Relaxed crystal structures

Ti6Fe7Al16 (Fm-3m), relaxed in r2SCAN:
{"group": "Fm-3m", "cell": {"a": 11.856}, "sites": [["Ti", "24e", 0.2048, 0, 0], ["Fe", "4b", 0.5, 0.5, 0.5], ["Fe", "24d", 0, 0.25, 0.25], ["Al", "32f", 0.1592, 0.1592, 0.1592], ["Al", "32f", 0.3812, 0.3812, 0.3812]]}

MnFeAl4 (P4/mmm), no spin, relaxed in r2SCAN:
{"group": "P4/mmm", "cell": {"a": 2.985, "c": 8.55}, "sites": [["Fe", "1a", 0, 0, 0], ["Mn", "1d", 0.5, 0.5, 0.5], ["Al", "2g", 0, 0, 0.3471], ["Al", "2h", 0.5, 0.5, 0.1513]]}

ScZrFeAl3 (R3m), relaxed in r2SCAN:
{"group": "R3m", "cell": {"a": 5.3, "c": 12.613}, "sites": [["Fe", "3a", 0, 0, 0], ["Zr", "3a", 0, 0, 0.3734], ["Sc", "3a", 0, 0, 0.6249], ["Al", "9b", 0.5004, 0.4996, 0.4999]]}

ScNbFeAl3 (R3m), relaxed in r2SCAN:
{"group": "R3m", "cell": {"a": 5.223, "c": 12.292}, "sites": [["Fe", "3a", 0, 0, 0], ["Nb", "3a", 0, 0, 0.3721], ["Sc", "3a", 0, 0, 0.6245], ["Al", "9b", 0.5015, 0.4985, 0.5005]]}

ScNbFeAl3 (P63mc), relaxed in r2SCAN:
{"group": "P6_3mc", "cell": {"a": 5.186, "c": 8.28}, "sites": [["Fe", "2a", 0, 0, 0], ["Nb", "2b", "1/3", "2/3", 0.0501], ["Sc", "2b", "1/3", "2/3", 0.4323], ["Al", "6c", 0.8327, 0.1673, 0.2476]]}

ScNbFeAl3 (P-3m1), relaxed in r2SCAN:
{"group": "P-3m1", "cell": {"a": 5.169, "c": 8.311}, "sites": [["Fe", "1a", 0, 0, 0], ["Fe", "1b", 0, 0, 0.5], ["Nb", "2d", "1/3", "2/3", 0.0539], ["Sc", "2d", "1/3", "2/3", 0.4334], ["Al", "6i", 0.8333, 0.1667, 0.2426]]}

Ti2FeAl3 (R-3m), relaxed in r2SCAN:
{"group": "R-3m", "cell": {"a": 5.085, "c": 12.112}, "sites": [["Fe", "3a", 0, 0, 0], ["Ti", "6c", 0, 0, 0.3735], ["Al", "9d", 0.5, 0, 0.5]]}

ScZr3Fe2Al6 (R3m), relaxed in r2SCAN:
{"group": "R3m", "cell": {"a": 5.289, "c": 25.286}, "sites": [["Fe", "3a", 0, 0, 0], ["Fe", "3a", 0, 0, 0.5002], ["Zr", "3a", 0, 0, 0.1871], ["Sc", "3a", 0, 0, 0.313], ["Zr", "3a", 0, 0, 0.6865], ["Zr", "3a", 0, 0, 0.8127], ["Al", "9b", 0.5003, 0.4997, 0.2492], ["Al", "9b", 0.4992, 0.5008, 0.7509]]}

Zr3FeAl5 (P-3m1), relaxed in r2SCAN:
{"group": "P-3m1", "cell": {"a": 5.281, "c": 12.81}, "sites": [["Al", "1a", 0, 0, 0], ["Fe", "2d", "1/3", "2/3", 0.6635], ["Zr", "2c", 0, 0, 0.3733], ["Zr", "2d", "1/3", "2/3", 0.0403], ["Zr", "2d", "1/3", "2/3", 0.293], ["Al", "3f", 0.5, 0, 0.5], ["Al", "6i", 0.8311, 0.1689, 0.1725]]}

ScNbFeAl3 (R-3m), relaxed in r2SCAN:
{"group": "R-3m", "cell": {"a": 5.171, "c": 24.916}, "sites": [["Fe", "3a", 0, 0, 0], ["Fe", "3b", 0, 0, 0.5], ["Nb", "6c", 0, 0, 0.315], ["Sc", "6c", 0, 0, 0.1886], ["Al", "18h", 0.4981, 0.5019, 0.2525]]}

ScNbFeAl3 (R-3m), relaxed in r2SCAN:
{"group": "R-3m", "cell": {"a": 5.176, "c": 49.743}, "sites": [["Fe", "6c", 0, 0, 0.3737], ["Fe", "6c", 0, 0, 0.1238], ["Nb", "6c", 0, 0, 0.0301], ["Nb", "6c", 0, 0, 0.2832], ["Sc", "6c", 0, 0, 0.2203], ["Sc", "6c", 0, 0, 0.4676], ["Al", "9e", 0.5, 0, 0], ["Al", "9d", 0.5, 0, 0.5], ["Al", "18h", 0.5015, 0.4985, 0.2527]]}

ScNbFeAl3 (Cm), relaxed in r2SCAN:
{"group": "Cm", "cell": {"a": 8.832, "b": 5.166, "c": 8.943, "beta": 109.89}, "sites": [["Al", "2a", 0, 0, 0], ["Fe", "2a", 0.475, 0, 0.4872], ["Fe", "2a", 0.2391, 0, 0.2513], ["Nb", "2a", 0.304, 0, 0.9366], ["Nb", "2a", 0.6693, 0, 0.0465], ["Sc", "2a", 0.1777, 0, 0.5539], ["Sc", "2a", 0.7953, 0, 0.4217], ["Al", "2a", 0.7351, 0, 0.7419], ["Al", "4b", 0.4895, 0.246, 0.7416], ["Al", "4b", 0.4798, 0.2447, 0.2399]]}
